Relaxed structures: R-3m RbNdS2(0001) on P-3m1 MgI2(0001)

2 cells of RbNdS2(0001) on 2 of MgI2(0001), with [11-20] along [11-20]; the film is strained by −1.0% and −1.0% in the plane and +1.0% along its normal. The learned potential PET-MAD placed the film on the substrate, for up to three pairs of terminations. DFT then relaxed up to 6 Å on each side of the interface, with the rest of the substrate held and the rest of the film rigid, and the same atoms of each slab alone.

The interface (12 I, 6 Mg, 6 Nd, 6 Rb and 12 S atoms), relaxed in r2SCAN+rVV10:
42
Lattice="4.1553 0 0 0 7.1972 0 0 0 56" pbc="T T F"
I 2.075 1.196 6.724
I 4.152 4.794 6.724
Mg 2.073 3.593 8.378
Mg 4.15 7.192 8.378
I 4.151 2.395 10.039
I 2.073 5.993 10.039
I 2.078 1.2 13.559
I 0 4.798 13.559
Mg 0 0 15.225
Mg 2.078 3.599 15.225
I 0 2.399 16.89
I 2.078 5.998 16.89
I 2.079 1.188 20.379
I 0.001 4.78 20.397
Mg 0.001 7.192 22.037
Mg 2.078 3.572 22.073
I 0.001 2.367 23.736
I 2.079 5.997 23.717
Rb 0.003 4.779 26.761
S 0.003 2.417 28.731
S 2.081 5.992 28.701
Nd 0.003 0.031 30.231
Nd 2.081 3.584 30.285
S 2.081 1.186 31.799
S 0.003 4.825 31.803
Rb 0.003 2.405 34.1
Rb 2.081 6.004 34.1
S 0.002 0.007 36.409
S 2.079 3.606 36.409
Nd 2.081 1.206 37.956
Nd 0.003 4.805 37.956
S 0.004 2.405 39.505
S 2.081 6.004 39.505
Rb 0.003 0.006 41.811
Rb 2.081 3.605 41.811
S 2.078 1.227 44.076
S 0.001 4.78 44.078
Nd 2.079 6.019 45.64
Nd 0.001 2.388 45.706
S 0.004 7.183 47.237
S 2.079 3.625 47.281
Rb 0.004 4.827 49.281

The strained slab of R-3m RbNdS2(0001) alone (6 Nd, 6 Rb and 12 S atoms), relaxed in r2SCAN+rVV10:
24
Lattice="4.1553 0 0 0 7.1972 0 0 0 35.84" pbc="T T F"
Rb 0.005 4.759 6.692
S 2.083 5.974 8.647
S 0.005 2.415 8.695
Nd 0.005 0.02 10.181
Nd 2.083 3.577 10.247
S 2.083 1.173 11.751
S 0.005 4.82 11.763
Rb 0.005 2.396 14.063
Rb 2.083 5.994 14.063
S 2.082 3.596 16.373
S 0.004 7.195 16.373
Nd 2.083 1.197 17.919
Nd 0.006 4.795 17.919
S 0.006 2.396 19.469
S 2.084 5.994 19.469
Rb 2.083 3.595 21.775
Rb 0.005 7.194 21.775
S 2.081 1.218 24.04
S 0.003 4.771 24.041
Nd 2.081 6.01 25.604
Nd 0.003 2.378 25.669
S 2.082 3.616 27.244
S 0.006 7.174 27.201
Rb 0.006 4.818 29.244
